Relaxed structures: F-43m AlAs(110) on P-3m1 Cs2PtC2(10-10)

4 cells of AlAs(110) on 3 of Cs2PtC2(10-10), with [001] along [1-210]; the film is strained by −0.5% and −2.7% in the plane and +0.8% along its normal. The learned potential PET-MAD placed the film on the substrate, for up to three pairs of terminations. DFT then relaxed up to 6 Å on each side of the interface, with the rest of the substrate held and the rest of the film rigid, and the same atoms of each slab alone.

The interface (36 Al, 36 As, 30 C, 30 Cs and 15 Pt atoms), relaxed in r2SCAN+rVV10:
147
Lattice="0 5.6382 0 -15.5961 0 0 0 0 56" pbc="T T F"
Cs -11.988 2.84 6.882
Cs -6.789 2.84 6.882
Cs -1.591 2.84 6.882
Pt -15.306 0.009 8.443
Pt -10.108 0.009 8.443
Pt -4.909 0.009 8.443
C -13.341 0.009 8.454
C -12.074 0.014 8.474
C -8.142 0.009 8.454
C -6.875 0.014 8.474
C -2.943 0.009 8.454
C -1.677 0.014 8.474
Cs -14.164 2.823 10.128
Cs -8.965 2.823 10.128
Cs -3.767 2.823 10.128
Cs -11.837 0 11.697
Cs -6.638 0 11.697
Cs -1.439 0 11.697
C -13.631 2.819 13.324
C -12.362 2.819 13.324
Pt -10.397 2.819 13.324
C -8.433 2.819 13.324
C -7.164 2.819 13.324
Pt -5.199 2.819 13.324
C -3.234 2.819 13.324
C -1.965 2.819 13.324
Pt 0 2.819 13.324
Cs -14.157 0 14.952
Cs -8.958 0 14.952
Cs -3.76 0 14.952
Cs -11.837 2.819 16.58
Cs -6.638 2.819 16.58
Cs -1.439 2.819 16.58
C -13.631 0 18.207
C -12.362 0 18.207
Pt -10.397 0 18.207
C -8.433 0 18.207
C -7.164 0 18.207
Pt -5.199 0 18.207
C -3.234 0 18.207
C -1.965 0 18.207
Pt 0 0 18.207
Cs -14.157 2.819 19.835
Cs -8.958 2.819 19.835
Cs -3.76 2.819 19.835
Cs -11.837 0 21.462
Cs -6.638 0 21.462
Cs -1.439 0 21.462
C -13.631 2.819 23.09
C -12.362 2.819 23.09
Pt -10.397 2.819 23.09
C -8.433 2.819 23.09
C -7.164 2.819 23.09
Pt -5.199 2.819 23.09
C -3.234 2.819 23.09
C -1.965 2.819 23.09
Pt 0 2.819 23.09
Cs -14.152 0.001 24.728
Cs -8.957 0.009 24.737
Cs -3.757 0 24.732
Cs -11.822 2.835 26.384
Cs -6.658 2.846 26.386
Cs -1.458 2.807 26.392
C -12.374 0.006 27.999
Pt -10.41 0.041 27.998
C -7.176 0.046 28.014
Pt -5.214 0.026 27.989
C -3.249 0.005 27.99
C -8.447 0.059 28.003
C -13.645 5.619 27.972
C -1.977 5.628 28.006
Pt -0.014 5.615 27.977
Cs -14.04 2.775 29.761
Cs -3.765 2.846 29.818
Cs -8.819 2.934 29.875
As -6.616 5.233 32.407
As -10.523 5.254 32.421
As -2.713 5.275 32.446
As -14.417 5.289 32.459
Al -12.451 0.737 33.262
Al -8.561 0.677 33.282
Al -4.685 0.701 33.272
Al -0.775 0.761 33.251
Al -14.412 4.087 34.623
Al -10.508 4.077 34.609
Al -6.622 4.07 34.605
Al -2.726 4.082 34.618
As -12.461 2.624 34.745
As -8.566 2.6 34.73
As -4.672 2.61 34.734
As -0.77 2.632 34.749
As -14.415 5.408 36.71
As -10.515 5.4 36.702
As -6.618 5.397 36.699
As -2.721 5.405 36.706
Al -12.462 1.212 36.757
Al -8.566 1.209 36.756
Al -4.672 1.211 36.755
Al -0.771 1.213 36.757
As -12.466 2.608 38.75
As -8.567 2.608 38.75
As -4.668 2.608 38.75
As -0.769 2.608 38.75
Al -14.416 4.048 38.751
Al -10.517 4.048 38.751
Al -6.618 4.048 38.751
Al -2.719 4.048 38.751
Al -12.466 1.229 40.771
Al -8.567 1.229 40.771
Al -4.668 1.229 40.771
Al -0.769 1.229 40.771
As -14.416 5.428 40.77
As -10.517 5.428 40.77
As -6.618 5.428 40.77
As -2.719 5.428 40.77
As -12.466 2.608 42.791
As -8.567 2.608 42.791
As -4.668 2.608 42.791
As -0.769 2.608 42.791
Al -14.416 4.048 42.791
Al -10.517 4.048 42.791
Al -6.618 4.048 42.791
Al -2.719 4.048 42.791
Al -12.465 1.21 44.784
Al -8.566 1.21 44.784
Al -4.667 1.21 44.784
Al -0.768 1.21 44.784
As -14.415 5.397 44.831
As -10.516 5.397 44.831
As -6.617 5.397 44.831
As -2.718 5.397 44.831
As -12.467 2.613 46.796
As -8.568 2.613 46.796
As -4.669 2.613 46.796
As -0.77 2.613 46.796
Al -14.416 4.063 46.926
Al -10.516 4.063 46.926
Al -6.617 4.063 46.926
Al -2.718 4.063 46.926
Al -12.47 0.787 48.373
Al -8.57 0.787 48.373
Al -4.671 0.787 48.373
Al -0.772 0.787 48.373
As -14.419 5.242 49.076
As -10.52 5.242 49.076
As -6.621 5.242 49.076
As -2.722 5.242 49.076

The strained slab of F-43m AlAs(110) alone (36 Al and 36 As atoms), relaxed in r2SCAN+rVV10:
72
Lattice="0 5.6382 0 -15.5961 0 0 0 0 30.24" pbc="T T F"
As -14.418 5.237 6.805
As -10.52 5.237 6.806
As -6.62 5.237 6.806
As -2.721 5.237 6.806
Al -12.469 0.791 7.505
Al -8.57 0.791 7.505
Al -4.671 0.791 7.506
Al -0.771 0.791 7.505
Al -14.418 4.058 8.963
Al -10.518 4.058 8.963
Al -6.62 4.058 8.964
Al -2.72 4.058 8.963
As -12.468 2.609 9.085
As -8.569 2.609 9.085
As -4.67 2.609 9.085
As -0.771 2.609 9.085
Al -12.468 1.206 11.102
Al -8.569 1.206 11.102
Al -4.67 1.206 11.102
Al -0.77 1.206 11.102
As -14.417 5.392 11.054
As -10.518 5.392 11.054
As -6.619 5.392 11.054
As -2.72 5.392 11.054
As -12.468 2.6 13.098
As -8.569 2.6 13.098
As -4.67 2.6 13.098
As -0.771 2.6 13.098
Al -14.417 4.039 13.098
Al -10.518 4.039 13.098
Al -6.619 4.039 13.098
Al -2.72 4.039 13.098
Al -12.468 1.22 15.118
Al -8.569 1.22 15.118
Al -4.67 1.22 15.118
Al -0.771 1.22 15.118
As -14.417 5.419 15.118
As -10.518 5.419 15.118
As -6.619 5.419 15.118
As -2.72 5.419 15.118
As -12.468 2.6 17.138
As -8.569 2.6 17.138
As -4.67 2.6 17.138
As -0.771 2.6 17.138
Al -14.417 4.039 17.139
Al -10.518 4.039 17.139
Al -6.619 4.039 17.139
Al -2.72 4.039 17.139
Al -12.467 1.202 19.132
Al -8.568 1.202 19.132
Al -4.668 1.202 19.132
Al -0.77 1.202 19.132
As -14.417 5.389 19.179
As -10.518 5.389 19.179
As -6.619 5.389 19.179
As -2.72 5.389 19.179
As -12.469 2.605 21.144
As -8.57 2.605 21.144
As -4.671 2.605 21.144
As -0.772 2.605 21.144
Al -14.417 4.055 21.274
Al -10.518 4.055 21.274
Al -6.619 4.055 21.274
Al -2.72 4.055 21.274
Al -12.471 0.779 22.721
Al -8.572 0.779 22.721
Al -4.673 0.779 22.721
Al -0.774 0.779 22.721
As -14.421 5.233 23.424
As -10.522 5.233 23.424
As -6.623 5.233 23.424
As -2.724 5.233 23.424
